Relaxed surfaces of Sr2NdOsO6 (C2/m)

Miller indices refer to the conventional cell with roughly a = 10.2 Å, b = 5.9 Å, c = 6.0 Å, beta = 124.4°. A slab's termination, or an adsorbate's site, needn't be the most stable one. Unless it was free, the lattice is the bulk crystal's, which may come from another functional.

A (11-1) slab (4 Nd, 24 O, 4 Os and 8 Sr atoms), relaxed in r2SCAN with the first 18 atoms held:
40
Lattice="5.8325 0 0 0.0359 5.9725 0 0 0 30.7252" pbc="T T F"
Os 5.805 0.102 12.339
O 1.632 1.156 12.309
Nd 2.907 3.088 12.339
O 4.182 5.02 12.368
O 4.77 1.736 12.734
O 0.28 5.776 14.261
Sr 2.858 0.072 14.359
Sr 5.826 3.219 14.502
O 2.608 3.488 14.599
O 3.915 1.556 16.126
Nd 5.778 0.204 16.522
Os 2.879 3.19 16.522
O 4.538 4.244 16.492
O 1.22 2.136 16.552
O 1.844 4.824 16.917
O 3.151 2.891 18.445
Sr 5.765 3.16 18.542
Sr 2.864 0.335 18.685
O 4.238 1.769 7.833
Nd 5.766 0.095 8.111
O 1.55 1.691 8.403
Os 2.937 3.028 8.424
O 4.246 4.449 8.5
O 1.575 4.404 8.609
Sr 5.83 2.996 10.089
Sr 2.848 0.054 10.233
O 3.332 2.573 10.173
O 5.567 0.402 10.374
O 1.056 4.444 11.924
O 5.499 0.582 18.8
O 0.94 4.601 20.402
O 1.591 1.328 20.695
O 4.093 5.252 20.748
Os 5.735 0.318 20.751
Nd 2.879 3.266 20.753
O 4.759 1.983 21.087
Sr 2.69 0.164 22.623
Sr 0.079 3.584 22.618
O 0.121 0.048 22.676
O 2.464 3.733 22.95

A (100) slab (6 Nd, 36 O, 6 Os and 12 Sr atoms), relaxed in r2SCAN with the first 20 atoms held:
60
Lattice="8.369 0 0 -0.1067 8.3725 0 0 0 26.5678" pbc="T T F"
O 3.743 0.434 11.919
O 7.874 4.621 11.919
Sr 6.278 2.074 12.081
Sr 2.04 6.26 12.081
Sr 1.946 2.21 12.167
Sr 6.077 6.396 12.167
O 4.481 3.849 12.329
O 0.243 8.036 12.329
O 6.364 0.051 13.759
O 8.292 2.013 13.76
O 2.126 4.237 13.759
O 4.054 6.199 13.76
Nd 4.093 0.098 14.204
Os 8.277 0.098 14.204
Os 4.039 4.284 14.204
Nd 8.224 4.284 14.204
O 1.822 0.145 14.648
O 4.024 2.369 14.648
O 5.953 4.331 14.648
O 8.156 6.555 14.648
O 7.795 0.258 7.84
O 3.557 4.444 7.84
Sr 2.11 2.531 8.148
O 0.143 3.904 8.095
Sr 6.241 6.717 8.148
O 4.274 8.09 8.095
Sr 6.538 2.26 8.15
Sr 2.3 6.445 8.15
O 2.277 0.496 9.608
O 6.408 4.682 9.608
O 4.603 2.003 9.722
O 0.365 6.189 9.722
Nd 0.067 0.081 10.018
Os 4.166 0.121 9.993
Nd 4.198 4.267 10.018
Os 8.297 4.307 9.993
O 7.946 2.359 10.282
O 3.708 6.545 10.282
O 1.845 3.931 10.37
O 5.976 8.117 10.37
O 7.863 0.479 16.148
O 3.625 4.665 16.148
Sr 2.035 2.196 16.332
Sr 6.166 6.383 16.332
O 0.055 3.76 16.397
O 4.185 7.946 16.397
Sr 6.089 2.332 16.463
Sr 1.851 6.518 16.463
O 2.075 0.228 17.934
O 6.206 4.414 17.933
O 4.038 2.073 17.957
O 8.169 6.26 17.957
Os 4.031 0.122 18.148
Os 8.162 4.308 18.148
Nd 8.17 0.219 18.421
Nd 3.932 4.405 18.421
O 5.9 0.143 18.45
O 1.661 4.329 18.451
O 8.007 2.483 18.655
O 3.77 6.669 18.655

A (31-1) slab (4 Nd, 24 O, 4 Os and 8 Sr atoms), relaxed in r2SCAN with the first 16 atoms held:
40
Lattice="5.9726 0 0 0.2032 8.3665 0 0 0 26.7955" pbc="T T F"
O 3.469 6.465 11.653
Os 2.969 0.02 11.94
Nd 3.07 4.203 11.94
Sr 6.027 6.223 11.923
Sr 0.114 2.183 11.956
O 2.672 1.941 12.226
O 1.544 7.984 12.982
O 5.01 4.224 13.203
O 4.236 8.345 13.592
O 1.73 4.586 13.813
O 0.399 2.262 14.57
Sr 2.957 2.02 14.839
Nd 0 0 14.856
Os 0.102 4.183 14.856
Sr 3.219 6.346 14.873
O 5.777 6.104 15.142
O 3.769 0.053 8.036
O 1.785 4.457 8.166
Nd 5.757 0.069 8.92
O 0.368 2.306 8.917
Sr 2.907 2.043 9.025
Sr 3.224 6.366 9.079
Os 0.245 4.213 9.159
O 5.874 6.139 9.261
O 4.362 3.933 9.969
O 1.845 0.052 10.339
O 4.63 0.401 10.901
O 0.995 4.212 10.869
O 4.414 3.802 15.895
O 2.278 8.357 15.927
O 1.225 4.151 16.457
O 4.681 0.271 16.826
O 3.373 6.431 17.534
Os 3.029 8.356 17.636
Sr 6.023 6.203 17.717
Sr 0.163 2.16 17.769
O 2.702 1.897 17.879
Nd 3.287 4.134 17.876
O 1.488 8.112 18.629
O 5.274 4.15 18.76

A (001) slab (6 Nd, 36 O, 6 Os and 12 Sr atoms), relaxed in r2SCAN with the first 22 atoms held:
60
Lattice="5.8325 0 0 0.0909 10.1625 0 0 0 30.2707" pbc="T T F"
Nd 0.036 3.39 12.677
Nd 2.998 8.472 12.677
O 4.006 4.483 13.566
O 1.135 9.565 13.566
Sr 2.955 1.684 14.013
Sr 0.084 6.765 14.013
O 5.569 1.757 14.29
O 1.311 4.463 14.285
O 2.699 6.838 14.29
O 4.273 9.544 14.285
Os 0.008 0.004 15.135
Os 2.97 5.086 15.135
O 1.668 0.627 15.986
O 3.242 3.333 15.981
O 4.629 5.708 15.986
O 0.371 8.414 15.981
Sr 5.856 3.406 16.258
Sr 2.985 8.487 16.258
O 4.806 0.607 16.705
O 1.935 5.688 16.705
Nd 2.943 1.7 17.594
Nd 0.072 6.781 17.594
Nd 0.088 0.003 7.894
O 4.541 1.342 8.794
O 1.464 6.195 8.96
O 5.519 8.437 9.041
O 1.816 0.347 9.107
Sr 5.821 3.733 9.125
O 2.355 3.131 9.18
O 4.518 5.814 9.216
Sr 3.075 8.03 9.349
Os 3.007 1.643 10.146
Os 0.093 6.737 10.142
Sr 2.989 4.961 10.984
O 4.317 2.742 11.06
O 3.528 0.026 11.181
O 0.461 5.14 11.215
O 1.426 7.798 11.162
Sr 0.22 10.072 11.331
O 1.659 2.015 11.544
O 4.534 7.285 11.485
O 1.319 3.075 18.727
O 4.368 7.968 18.786
Sr 2.849 5.181 18.939
O 5.283 5.064 19.09
O 1.643 7.455 19.109
O 2.608 10.113 19.055
O 4.494 2.348 19.211
Sr 5.822 0.129 19.287
Os 5.804 3.447 20.125
Os 2.977 8.516 20.128
Sr 5.827 7.222 20.921
Sr 2.99 1.357 21.146
O 0.624 1.96 21.091
O 4.384 9.439 21.055
O 1.162 4.744 21.164
O 3.383 6.816 21.23
O 1.605 9.058 21.31
O 4.27 3.748 21.477
Nd 2.891 5.087 22.377

A (11-1) slab (4 Nd, 24 O, 4 Os and 8 Sr atoms), relaxed in r2SCAN:
40
Lattice="5.8325 0 0 0.0359 5.9725 0 0 0 32.1095" pbc="T T F"
O 5.378 0.407 7.924
Sr 2.988 0.092 8.182
O 1.339 4.653 9.294
Os 5.832 0.107 9.723
O 1.577 1.282 9.751
Nd 2.901 3.095 9.907
O 4.317 4.865 9.899
O 4.565 1.542 10.285
O 0.384 5.756 11.703
Sr 2.879 0.061 11.845
Sr 5.79 3.195 11.899
O 2.56 3.453 12.044
O 3.908 1.546 13.607
Nd 5.794 0.185 13.923
O 4.533 4.232 13.885
O 1.216 2.138 14.03
Os 2.875 3.181 13.992
O 1.862 4.825 14.373
O 3.166 2.92 15.895
Sr 5.755 3.15 15.982
Sr 2.876 0.344 16.128
O 5.464 0.574 16.215
O 0.971 4.642 17.737
Os 5.756 0.313 18.119
O 1.582 1.356 18.081
Nd 2.836 3.31 18.188
O 4.134 5.235 18.225
O 4.722 1.949 18.504
O 0.238 0.04 20.066
Sr 2.841 0.299 20.212
Sr 5.752 3.433 20.266
O 2.45 3.711 20.408
O 4.067 1.954 21.827
Nd 5.73 0.399 22.203
O 4.348 4.603 22.212
O 1.222 2.21 22.359
Os 2.798 3.387 22.388
O 1.493 4.813 22.816
Sr 5.64 3.401 23.927
O 3.251 3.088 24.186

A (11-1) slab (6 Nd, 36 O, 6 Os and 12 Sr atoms), relaxed in r2SCAN with the first 23 atoms held:
60
Lattice="5.8325 0 0 0.0359 5.9725 0 0 0 39.0916" pbc="T T F"
Sr 5.826 3.219 14.502
O 2.608 3.488 14.599
O 3.915 1.556 16.126
Nd 5.778 0.204 16.522
Os 2.879 3.19 16.522
O 4.538 4.244 16.492
O 1.22 2.136 16.552
O 1.844 4.824 16.917
O 3.151 2.891 18.445
Sr 5.765 3.16 18.542
Sr 2.864 0.335 18.685
O 5.479 0.604 18.782
O 0.989 4.644 20.31
Os 5.75 0.305 20.705
O 1.577 1.359 20.675
Nd 2.852 3.292 20.705
O 4.127 5.224 20.735
O 4.715 1.94 21.1
O 0.189 0.007 22.628
Sr 2.803 0.276 22.725
Sr 5.771 3.423 22.868
O 2.553 3.692 22.965
O 3.86 1.759 24.493
O 4.238 1.803 7.855
Nd 5.759 0.124 8.086
O 1.543 1.718 8.377
Os 2.925 3.056 8.437
O 4.236 4.482 8.513
O 1.561 4.43 8.588
Sr 5.814 3.031 10.07
Sr 2.834 0.063 10.226
O 3.299 2.598 10.191
O 5.582 0.441 10.35
O 1.082 4.465 11.881
Os 5.808 0.109 12.292
O 1.627 1.164 12.323
O 4.198 5.007 12.309
Nd 2.905 3.085 12.392
O 4.757 1.71 12.757
O 0.263 5.755 14.228
Sr 2.88 0.081 14.316
Nd 5.724 0.407 24.891
O 1.167 2.34 24.915
Os 2.825 3.394 24.889
O 4.483 4.447 24.861
O 1.789 5.027 25.285
O 3.089 3.099 26.806
Sr 5.719 3.363 26.9
Sr 2.824 0.55 27.018
O 5.442 0.793 27.159
O 0.883 4.808 28.762
O 1.539 1.535 29.045
Os 5.682 0.527 29.109
Nd 2.825 3.477 29.113
O 4.039 5.462 29.103
O 4.706 2.193 29.445
O 0.069 0.26 31.033
Sr 2.637 0.376 30.975
Sr 0.024 3.795 30.976
O 2.41 3.943 31.308

A (111) slab (6 Nd, 36 O, 6 Os and 12 Sr atoms), relaxed in r2SCAN with the first 24 atoms held:
60
Lattice="5.8325 0 0 0.0549 8.3688 0 0 0 33.1694" pbc="T T F"
O 1.759 3.898 13.161
O 4.042 0.072 13.468
O 4.896 3.459 13.731
O 1.402 8.002 14.038
O 3.333 6.091 14.747
Sr 0.114 5.987 15.014
Nd 3.034 3.821 15.092
Os 3.061 8.006 15.092
Sr 0.12 1.656 15.17
O 2.735 1.552 15.437
O 4.72 8.01 16.146
O 1.171 4.184 16.453
O 2.026 7.571 16.716
O 4.309 3.745 17.023
O 0.407 1.834 17.732
Sr 3.021 1.73 17.999
Os 0.135 3.749 18.077
Nd 0.163 7.933 18.077
Sr 3.082 5.767 18.156
O 5.696 5.664 18.423
O 1.794 3.753 19.132
O 4.132 8.295 19.439
O 4.932 3.314 19.702
O 1.438 7.856 20.009
O 5.246 3.84 8.16
O 1.406 8.022 8.263
Nd 3.222 3.877 8.943
Sr 0.093 5.986 9.113
O 3.2 6.161 9.101
Sr 0.202 1.812 9.224
O 2.77 1.646 9.388
Os 2.897 8.048 9.354
O 4.787 8.142 10.062
O 1.278 4.253 10.535
O 4.297 3.819 10.992
O 2.254 7.895 11.103
O 0.401 1.948 11.776
Sr 2.985 1.909 12.031
Os 0.133 3.863 12.073
Sr 3.063 5.758 12.115
Nd 0.063 8.075 12.134
O 5.68 5.791 12.355
O 3.349 5.964 20.813
Nd 3.133 3.68 21.035
Sr 0.157 1.477 21.138
Sr 0.133 5.996 21.054
Os 3.064 7.891 21.096
O 2.741 1.437 21.394
O 0.942 3.859 22.067
O 4.732 7.935 22.177
O 1.919 7.5 22.634
O 4.241 3.612 23.108
O 0.372 1.739 23.781
Os 0.299 3.706 23.815
Sr 2.939 1.574 23.946
O 5.828 5.593 24.069
Sr 3.103 5.768 24.057
Nd 5.807 7.877 24.226
O 1.79 3.732 24.907
O 3.783 7.915 25.009

A (100) slab (10 Nd, 60 O, 10 Os and 20 Sr atoms), relaxed in r2SCAN with the first 40 atoms held:
100
Lattice="8.369 0 0 -0.1067 8.3725 0 0 0 34.8864" pbc="T T F"
O 6.364 0.051 13.759
O 8.292 2.013 13.76
O 2.126 4.237 13.759
O 4.054 6.199 13.76
Nd 4.093 0.098 14.204
Os 8.277 0.098 14.204
Os 4.039 4.284 14.204
Nd 8.224 4.284 14.204
O 1.822 0.145 14.648
O 4.024 2.369 14.648
O 5.953 4.331 14.648
O 8.156 6.555 14.648
O 7.836 0.532 16.079
O 3.598 4.718 16.079
Sr 2.002 2.172 16.241
Sr 6.133 6.358 16.241
Sr 6.039 2.308 16.326
Sr 1.801 6.494 16.326
O 0.205 3.947 16.488
O 4.336 8.133 16.488
O 2.088 0.148 17.918
O 4.016 2.11 17.919
O 6.219 4.334 17.918
O 8.147 6.296 17.919
Os 4.001 0.195 18.363
Nd 8.186 0.195 18.363
Nd 3.948 4.381 18.363
Os 8.132 4.381 18.363
O 5.914 0.242 18.808
O 8.117 2.467 18.807
O 1.677 4.429 18.808
O 3.879 6.653 18.807
O 3.559 0.63 20.238
O 7.69 4.816 20.238
Sr 6.094 2.269 20.4
Sr 1.857 6.455 20.4
Sr 1.763 2.405 20.485
Sr 5.894 6.591 20.485
O 4.298 4.045 20.647
O 0.06 8.231 20.647
O 7.824 0.316 7.843
O 3.586 4.502 7.843
Sr 6.564 2.315 8.146
O 0.137 3.931 8.1
Sr 2.326 6.501 8.146
O 4.267 8.118 8.1
Sr 2.14 2.583 8.151
Sr 6.271 6.77 8.151
O 2.302 0.589 9.68
O 4.644 2.054 9.699
O 6.433 4.775 9.679
O 0.406 6.24 9.699
Nd 0.084 0.141 10.025
Os 4.194 0.167 9.998
Nd 4.215 4.327 10.025
Os -0.043 4.353 9.998
O 7.917 2.422 10.318
O 3.679 6.608 10.318
O 1.87 3.935 10.352
O 6.002 8.122 10.352
O 3.921 0.571 11.926
O 8.052 4.757 11.926
Sr 6.147 2.009 12.075
Sr 1.909 6.195 12.075
Sr 1.984 2.197 12.175
Sr 6.115 6.384 12.175
O 4.489 3.9 12.33
O 0.251 8.086 12.33
O 7.95 2.202 22.069
O 3.712 6.388 22.069
O 6.259 0.03 22.22
O 2.022 4.216 22.22
Nd 3.962 0.331 22.452
Nd 8.093 4.517 22.452
Os 8.193 0.304 22.554
Os 3.955 4.49 22.554
O 1.715 0.645 22.852
O 5.846 4.832 22.852
O 4.201 2.583 23.01
O -0.037 6.769 23.01
O 7.829 0.658 24.481
O 3.591 4.844 24.481
Sr 2.02 2.539 24.627
Sr 6.151 6.725 24.628
O 8.279 3.925 24.661
O 4.041 8.111 24.661
Sr 6.071 2.526 24.793
Sr 1.833 6.712 24.793
O 2.027 0.491 26.219
O 6.158 4.677 26.219
O 4.006 2.308 26.316
O 8.137 6.495 26.316
Os 3.979 0.369 26.401
Os 8.11 4.556 26.401
O 5.871 0.374 26.619
O 1.632 4.56 26.62
Nd 8.152 0.471 26.749
Nd 3.914 4.657 26.749
O 7.962 2.732 26.953
O 3.725 6.918 26.953
